Relaxed structures from a DFT study of Si on As's site at the As core of the 90° Shockley partial in GaAs (F-43m)

They can include metastable forms and reference structures, such as a clean host or a free molecule. Learned potentials proposed many of the starting structures, and made any amorphous part.

The defect in the dipole's cell (As287Ga288Si, charge -1), relaxed in r2SCAN:
576
Lattice="19.6274 -19.6999 0.0151 21.968 19.6999 -0.0305 0 0 16.0337" pbc="T T T"
As 20.429 -16.824 0.01
Ga 22.721 -15.994 0.01
As 15.678 -13.53 0.011
As 22.624 -13.538 0.007
Ga 18 -12.709 0.011
As 10.98 -10.247 0.022
As 17.969 -10.249 0.008
Ga 20.29 -9.433 0.005
As 20.325 -6.976 0.006
Ga 22.644 -6.153 0
Ga 29.514 -6.193 0.005
Ga 8.594 -6.112 0.017
Ga 15.704 -6.138 0
As 36.232 -3.796 -0.01
As 8.502 -3.656 0.017
As 22.759 -3.693 0.005
As 29.548 -3.736 0.008
Ga 3.808 -2.863 0.014
Ga 18.193 -2.869 -0.001
As 18.538 -0.425 0
Ga 1.102 0.417 0.022
As 35.442 2.828 0.004
As 21.146 2.869 -0.005
Ga 16.644 3.749 -0.001
Ga 23.478 3.705 -0.008
Ga 37.752 3.711 -0.011
As 30.6 6.112 0.032
As 16.711 6.184 0.004
As 23.584 6.162 -0.003
Ga 19.004 6.99 -0.003
Ga 25.913 6.978 0.002
Ga 32.937 6.963 0
As 12.134 9.405 -0.013
As 19.022 9.436 0.001
As 25.946 9.44 -0.002
Ga 14.427 10.205 0.026
Ga 21.318 10.265 -0.007
Ga 28.271 10.265 0.011
As 21.279 12.72 -0.01
As 28.245 12.729 -0.006
Ga 16.682 13.462 -0.009
Ga 23.58 13.545 -0.013
As 23.472 16.001 -0.022
Ga 18.849 16.797 -0.017
As 3.444 -0.413 0.078
Ga 7.908 0.4 0.057
Ga 30.584 3.626 0.087
As 14.4 12.643 0.065
Ga 31.863 -3.029 0.207
Ga 13.891 0.616 0.268
As 32.425 -0.632 0.722
Ga 11.646 0.608 1.301
As 34.719 -0.618 1.74
Ga 12.178 -6.047 1.943
As 12.24 -3.566 1.851
As 28.789 -0.475 1.944
Ga 24.335 0.423 1.927
As 10.971 2.929 1.894
Ga 8.705 7.014 1.943
As 16.979 -16.815 2.012
Ga 19.284 -15.984 2.016
As 19.17 -13.532 2.012
As 26.047 -13.504 1.987
Ga 14.469 -12.743 2.016
Ga 21.477 -12.713 2.009
As 14.465 -10.26 2.009
As 21.441 -10.258 2.007
As 28.307 -10.256 1.986
Ga 30.618 -9.506 1.999
Ga 9.816 -9.384 2.03
Ga 16.801 -9.432 2.014
Ga 23.745 -9.43 2.005
As 30.603 -7.08 2.003
As 16.84 -6.964 2.019
As 23.772 -6.979 2.004
As 9.828 -6.893 2.017
Ga 19.179 -6.153 2.012
Ga 26.08 -6.173 1.995
As 5.024 -3.666 2.026
As 19.303 -3.692 2.018
As 26.167 -3.716 1.997
Ga 35.101 -3.039 2.006
Ga 21.64 -2.86 2.003
Ga 28.477 -2.938 2.011
Ga 14.685 -2.809 1.978
As 21.976 -0.411 1.984
Ga 17.505 0.409 2.03
Ga 39.267 0.431 1.972
As 4.237 2.874 1.999
As 17.72 2.867 2.003
As 24.64 2.873 1.987
Ga 34.149 3.573 2.009
Ga 20.023 3.696 2.002
Ga 27.012 3.673 1.997
Ga 6.493 3.756 1.96
Ga 13.215 3.817 1.968
As 27.088 6.144 2.001
As 34.099 6.076 1.995
As 13.272 6.234 2.002
As 20.13 6.152 2.002
Ga 29.435 6.949 2.042
Ga 15.576 6.982 2.009
Ga 22.437 6.987 2.001
As 15.581 9.417 2.024
As 22.472 9.446 2
As 29.462 9.437 2.015
Ga 17.87 10.239 2.007
Ga 24.785 10.275 2
As 17.83 12.686 2.006
As 24.76 12.735 1.995
Ga 20.113 13.523 1.996
Ga 27.077 13.573 2.001
As 20.006 15.977 1.986
Ga 22.283 16.818 1.982
As 21.954 19.274 1.986
Ga 32.888 -6.304 2.113
Ga 7.345 -2.788 2.063
As 15.214 -0.4 2.059
Ga 4.646 0.426 2.065
As 31.705 2.771 2.138
As 32.85 -3.872 2.237
As 7.03 -0.336 2.202
Ga 31.033 0.39 2.453
As 11.757 -0.36 3.632
Ga 11.193 -2.748 3.913
As 38.07 -0.43 3.915
Ga 27.649 0.402 3.901
Ga 35.683 0.411 3.879
Ga 9.86 3.802 3.923
As 9.847 6.233 3.94
As 20.438 -16.822 4.018
Ga 22.731 -15.993 4.021
As 15.674 -13.542 4.015
As 22.619 -13.543 4.014
Ga 17.998 -12.718 4.014
Ga 24.912 -12.719 4.007
As 10.98 -10.259 4.027
As 17.971 -10.259 4.013
As 24.867 -10.274 4.007
Ga 27.164 -9.475 3.997
Ga 13.303 -9.385 4.005
Ga 20.292 -9.44 4.011
As 20.329 -6.983 4.01
As 27.159 -7.043 4.004
As 13.322 -6.896 3.983
Ga 29.471 -6.335 4.01
Ga 22.645 -6.154 4.007
Ga 15.68 -6.109 4.02
Ga 8.672 -5.996 4.027
As 29.458 -3.92 4.003
As 36.234 -3.77 4.03
As 22.761 -3.698 4.003
As 15.775 -3.643 4.03
As 8.699 -3.489 4.031
Ga 3.784 -2.874 4.019
Ga 25.079 -2.879 3.998
Ga 18.158 -2.85 4.018
As 3.442 -0.42 4.017
As 25.349 -0.423 3.972
Ga 1.124 0.423 3.995
Ga 14.057 0.394 4.046
Ga 20.877 0.418 4.022
As 28.148 2.83 4.025
As 14.288 2.866 3.955
As 21.158 2.871 4.003
As 35.411 2.857 3.996
As 7.574 2.999 3.989
Ga 16.583 3.68 4.001
Ga 23.49 3.703 3.995
Ga 37.749 3.699 3.978
As 16.683 6.135 4.011
As 23.597 6.166 4
Ga 32.938 6.947 4.009
Ga 12.138 7.016 4.002
Ga 18.982 6.958 4.005
Ga 25.926 6.993 4.001
As 12.129 9.442 4.008
As 19.012 9.411 4.006
As 25.968 9.463 4.001
Ga 14.438 10.193 4.037
Ga 21.308 10.25 4.005
Ga 28.299 10.306 4.01
As 21.271 12.706 4
As 28.305 12.79 4
Ga 16.685 13.479 4.018
Ga 23.571 13.534 3.996
As 23.457 15.988 3.987
Ga 18.847 16.817 3.98
As 18.526 -0.407 4.075
Ga 30.569 3.61 4.134
As 30.595 6.099 4.074
As 14.42 12.621 4.078
Ga 31.668 -3.049 4.245
Ga 8.07 0.61 4.288
As 31.151 -0.642 4.773
Ga 10.309 0.6 5.326
As 28.848 -0.624 5.763
As 34.771 -0.483 5.929
Ga 39.245 0.419 5.928
As 10.941 2.922 5.904
As 16.956 -16.824 6.017
Ga 19.269 -15.996 6.02
As 19.16 -13.54 6.022
As 26.045 -13.503 6.025
Ga 14.506 -12.701 6.019
Ga 21.469 -12.722 6.02
As 21.432 -10.267 6.018
As 28.309 -10.259 6.002
As 14.483 -10.233 6.006
Ga 30.612 -9.482 6.03
Ga 9.816 -9.389 6.03
Ga 16.816 -9.423 6.015
Ga 23.736 -9.442 6.011
As 30.601 -7.054 6.041
As 16.854 -6.964 6.009
As 23.758 -6.993 6.013
As 9.827 -6.898 6.029
Ga 19.189 -6.153 6.013
Ga 26.066 -6.203 6.015
Ga 12.174 -6.049 6.008
As 26.128 -3.756 6.012
As 4.999 -3.696 6.015
As 19.314 -3.698 6.007
As 12.228 -3.563 6.006
Ga 28.433 -3.034 5.993
Ga 21.651 -2.867 6.008
Ga 35.074 -2.949 6.018
Ga 7.305 -2.808 6.014
As 21.991 -0.419 6.017
Ga 24.312 0.435 6
As 4.234 2.879 6.013
As 17.699 2.863 6.011
As 24.623 2.883 6.008
Ga 13.234 3.709 5.968
Ga 20.017 3.685 6.005
Ga 26.978 3.704 6.001
Ga 34.229 3.688 6.039
Ga 6.499 3.758 6.018
As 20.124 6.145 6.009
As 13.259 6.157 5.988
As 27.076 6.166 6.012
As 34.152 6.153 6.012
Ga 8.711 7.004 5.963
Ga 15.556 6.956 6.016
Ga 22.435 6.975 6.005
Ga 29.42 6.976 6.049
As 15.575 9.397 6.037
As 22.469 9.434 6.007
As 29.456 9.454 6.023
Ga 17.868 10.218 6.01
Ga 24.782 10.26 6.005
As 17.839 12.664 6.009
As 24.75 12.719 6
Ga 20.114 13.528 6.001
Ga 27.065 13.55 5.997
As 20.008 15.987 5.986
Ga 22.287 16.827 5.988
As 21.972 19.287 5.965
Ga 32.897 -6.293 6.093
Ga 14.64 -2.781 6.057
As 6.749 -0.399 6.094
Ga 4.468 0.416 6.055
Ga 17.329 0.418 6.072
As 32.863 -3.859 6.178
As 14.934 -0.332 6.197
As 31.905 2.821 6.154
Ga 32.542 0.433 6.473
As 10.198 -0.386 7.636
Ga 10.814 -2.772 7.913
As 25.512 -0.424 7.938
Ga 27.907 0.423 7.904
Ga 35.923 0.387 7.885
Ga 9.874 3.771 7.925
As 20.429 -16.824 8.027
Ga 22.721 -15.995 8.027
As 15.677 -13.531 8.027
As 22.624 -13.538 8.024
Ga 18 -12.709 8.028
Ga 24.907 -12.676 8.017
As 10.98 -10.248 8.038
As 17.969 -10.249 8.025
As 24.881 -10.234 8.017
Ga 13.314 -9.413 8.015
Ga 20.29 -9.434 8.023
Ga 27.186 -9.43 8.007
As 20.325 -6.976 8.022
As 27.205 -6.986 8.021
As 13.354 -6.94 7.99
Ga 22.644 -6.153 8.021
Ga 29.514 -6.193 8.045
Ga 8.594 -6.112 8.034
Ga 15.704 -6.139 8.017
As 36.235 -3.798 7.998
As 8.502 -3.656 8.034
As 15.832 -3.683 8.012
As 22.76 -3.694 8.014
As 29.547 -3.736 8.038
Ga 3.808 -2.863 8.031
Ga 18.193 -2.869 8.018
Ga 25.083 -2.87 8.015
As 18.538 -0.425 8.017
As 38.222 -0.437 7.965
Ga 1.102 0.416 8.039
Ga 20.861 0.418 8.002
As 35.441 2.826 8.022
As 7.63 2.88 7.999
As 21.146 2.869 8.013
As 28.186 2.865 7.98
As 14.362 2.998 8.007
Ga 16.644 3.749 8.016
Ga 23.477 3.706 8.012
Ga 37.751 3.71 8.005
As 30.601 6.109 8.048
As 9.841 6.203 7.961
As 16.711 6.184 8.022
As 23.584 6.162 8.015
Ga 12.141 6.976 7.989
Ga 19.004 6.99 8.015
Ga 25.912 6.979 8.019
Ga 32.937 6.962 8.017
As 12.135 9.403 8
As 19.022 9.436 8.02
As 25.946 9.44 8.016
Ga 14.428 10.203 8.04
Ga 21.318 10.265 8.011
Ga 28.271 10.265 8.028
As 21.279 12.72 8.007
As 28.245 12.729 8.011
Ga 16.683 13.46 8.005
Ga 23.58 13.545 8.005
As 23.472 16.001 7.995
Ga 18.85 16.797 7.993
As 3.444 -0.413 8.094
Ga 7.908 0.4 8.074
Ga 30.586 3.621 8.106
As 14.402 12.64 8.085
Ga 31.863 -3.033 8.246
Ga 13.89 0.617 8.286
As 32.421 -0.634 8.753
Ga 11.646 0.609 9.318
As 34.721 -0.624 9.758
As 12.241 -3.565 9.868
As 10.971 2.93 9.911
As 16.978 -16.816 10.029
Ga 19.283 -15.985 10.032
As 19.169 -13.533 10.029
As 26.046 -13.506 10.005
Ga 14.469 -12.743 10.033
Ga 21.475 -12.714 10.026
As 14.466 -10.26 10.026
As 21.44 -10.26 10.023
As 28.307 -10.259 10.006
Ga 30.618 -9.506 10.012
Ga 9.816 -9.384 10.047
Ga 16.801 -9.432 10.031
Ga 23.743 -9.43 10.024
As 30.599 -7.091 10.033
As 16.841 -6.964 10.035
As 23.773 -6.98 10.021
As 9.828 -6.893 10.033
Ga 19.179 -6.153 10.029
Ga 26.08 -6.166 10.029
Ga 12.178 -6.046 9.96
As 5.023 -3.666 10.043
As 19.307 -3.693 10.033
As 26.177 -3.711 10.004
Ga 35.105 -3.048 10.015
Ga 21.648 -2.862 10.02
Ga 14.686 -2.808 9.995
As 28.79 -0.484 9.956
As 21.979 -0.413 10.001
Ga 17.505 0.409 10.048
Ga 24.338 0.42 9.951
Ga 39.266 0.43 9.989
As 4.237 2.873 10.016
As 17.72 2.867 10.021
As 24.642 2.871 10.004
Ga 34.146 3.573 10.027
Ga 20.023 3.696 10.02
Ga 27.015 3.671 10.016
Ga 6.492 3.754 9.977
Ga 13.214 3.819 9.985
As 27.089 6.142 10.017
As 34.099 6.076 10.012
As 13.271 6.236 10.018
As 20.129 6.152 10.02
Ga 8.704 7.013 9.96
Ga 15.574 6.984 10.026
Ga 22.437 6.987 10.019
As 15.579 9.419 10.043
As 22.471 9.445 10.018
As 29.462 9.436 10.031
Ga 17.867 10.24 10.024
Ga 24.785 10.274 10.018
As 17.827 12.687 10.024
As 24.759 12.735 10.013
Ga 20.111 13.523 10.013
Ga 27.077 13.573 10.018
As 20.003 15.977 10
Ga 22.281 16.817 9.997
As 21.953 19.273 10.002
Ga 32.878 -6.299 10.127
Ga 28.508 -2.962 10.094
Ga 7.344 -2.789 10.081
As 15.214 -0.399 10.076
Ga 4.646 0.425 10.082
Ga 29.436 6.948 10.059
As 7.03 -0.336 10.219
As 31.707 2.769 10.155
As 32.864 -3.872 10.265
Ga 31.022 0.389 10.489
As 11.757 -0.36 11.649
Ga 11.193 -2.747 11.929
As 38.069 -0.43 11.932
Ga 27.662 0.395 11.919
Ga 35.681 0.409 11.896
Ga 9.859 3.803 11.94
As 20.436 -16.824 12.035
Ga 22.728 -15.995 12.038
As 15.674 -13.542 12.032
As 22.616 -13.546 12.031
Ga 17.998 -12.718 12.031
Ga 24.907 -12.723 12.024
As 10.981 -10.257 12.043
As 17.971 -10.259 12.03
As 24.863 -10.28 12.024
Ga 27.156 -9.473 12.013
Ga 13.304 -9.384 12.022
Ga 20.291 -9.44 12.028
As 27.171 -7.053 12.021
As 20.329 -6.984 12.027
As 13.324 -6.895 12
Ga 29.466 -6.254 12.019
Ga 22.644 -6.154 12.023
Ga 15.682 -6.108 12.037
Ga 8.672 -5.997 12.044
Si 29.459 -3.921 12.016
As 36.234 -3.768 12.047
As 22.766 -3.7 12.019
As 15.779 -3.642 12.046
As 8.699 -3.489 12.048
Ga 3.782 -2.875 12.036
Ga 18.164 -2.85 12.034
Ga 25.09 -2.89 12.013
As 3.44 -0.421 12.034
As 25.358 -0.429 11.989
Ga 1.122 0.421 12.012
Ga 20.88 0.417 12.039
As 28.152 2.827 12.042
As 14.287 2.868 11.973
As 21.16 2.87 12.02
As 35.41 2.856 12.013
As 7.574 2.999 12.006
Ga 16.582 3.682 12.018
Ga 23.493 3.701 12.012
Ga 37.747 3.698 11.995
As 16.681 6.137 12.028
As 9.846 6.233 11.957
As 23.598 6.164 12.017
Ga 32.939 6.949 12.025
Ga 12.137 7.019 12.019
Ga 18.981 6.96 12.022
Ga 25.927 6.99 12.019
As 12.126 9.443 12.026
As 19.009 9.413 12.023
As 25.969 9.461 12.018
Ga 21.305 10.25 12.022
Ga 28.3 10.306 12.027
As 21.269 12.706 12.017
As 28.305 12.79 12.016
Ga 16.677 13.481 12.036
Ga 23.569 13.534 12.013
As 23.453 15.988 12.004
Ga 18.846 16.816 11.997
As 18.529 -0.407 12.092
Ga 14.057 0.395 12.063
Ga 30.57 3.612 12.15
As 30.596 6.101 12.09
Ga 14.433 10.199 12.054
As 14.413 12.626 12.095
Ga 31.61 -3.093 12.265
Ga 8.07 0.61 12.305
As 31.154 -0.653 12.798
Ga 10.309 0.6 13.343
As 28.846 -0.64 13.784
Ga 28.453 -3.073 13.945
As 34.768 -0.48 13.946
Ga 39.244 0.418 13.945
As 10.941 2.923 13.921
As 16.955 -16.825 14.034
Ga 19.268 -15.997 14.037
As 19.159 -13.541 14.039
As 26.044 -13.504 14.041
Ga 14.507 -12.699 14.036
Ga 21.468 -12.722 14.037
As 21.431 -10.267 14.035
As 28.31 -10.259 14.016
As 14.485 -10.231 14.023
Ga 30.612 -9.476 14.049
Ga 9.817 -9.388 14.047
Ga 16.817 -9.422 14.032
Ga 23.734 -9.441 14.025
As 30.593 -7.058 14.039
As 16.855 -6.963 14.026
As 23.759 -6.993 14.029
As 9.827 -6.897 14.045
Ga 19.19 -6.152 14.029
Ga 26.066 -6.194 14.014
Ga 12.175 -6.049 14.024
As 4.998 -3.697 14.032
As 19.319 -3.698 14.025
As 26.13 -3.75 14.039
As 12.229 -3.562 14.022
Ga 21.658 -2.868 14.025
Ga 35.077 -2.947 14.039
Ga 7.304 -2.808 14.03
As 21.995 -0.42 14.034
Ga 24.318 0.431 14.012
As 4.233 2.878 14.03
As 17.699 2.863 14.027
As 24.626 2.88 14.025
Ga 13.233 3.712 13.986
Ga 20.017 3.685 14.02
Ga 26.983 3.699 14.018
Ga 6.498 3.757 14.035
As 20.124 6.145 14.025
As 13.257 6.16 14.007
As 27.078 6.162 14.031
As 34.154 6.157 14.028
Ga 8.71 7.005 13.979
Ga 15.554 6.959 14.033
Ga 22.435 6.975 14.02
As 22.468 9.434 14.023
As 29.456 9.455 14.039
Ga 17.864 10.22 14.028
Ga 24.782 10.259 14.021
As 17.835 12.666 14.026
As 24.749 12.718 14.016
Ga 20.111 13.528 14.019
Ga 27.064 13.55 14.014
As 20.004 15.987 14.006
Ga 22.284 16.826 14.007
As 21.971 19.286 13.983
Ga 32.882 -6.284 14.11
Ga 14.642 -2.78 14.072
As 6.748 -0.399 14.111
Ga 4.468 0.415 14.072
Ga 17.329 0.418 14.087
Ga 34.231 3.694 14.056
Ga 29.42 6.977 14.065
As 15.572 9.4 14.054
As 32.873 -3.85 14.184
As 14.934 -0.331 14.213
As 31.907 2.833 14.172
Ga 32.534 0.444 14.474
As 10.199 -0.386 15.653
Ga 10.814 -2.772 15.929
Ga 27.916 0.414 15.895
Ga 35.923 0.389 15.897
Ga 9.874 3.771 15.942
Ga 24.907 -12.676 16.032
As 24.881 -10.234 16.031
Ga 13.314 -9.412 16.032
Ga 27.186 -9.429 16.018
As 27.205 -6.984 16.026
As 13.354 -6.94 16.007
As 15.832 -3.683 16.028
Ga 25.08 -2.867 16.024
As 25.516 -0.422 15.956
As 38.221 -0.437 15.983
Ga 20.861 0.418 16.016
As 7.63 2.88 16.015
As 28.187 2.86 16.003
As 14.362 2.998 16.023
As 9.842 6.204 15.977
Ga 12.14 6.977 16.01
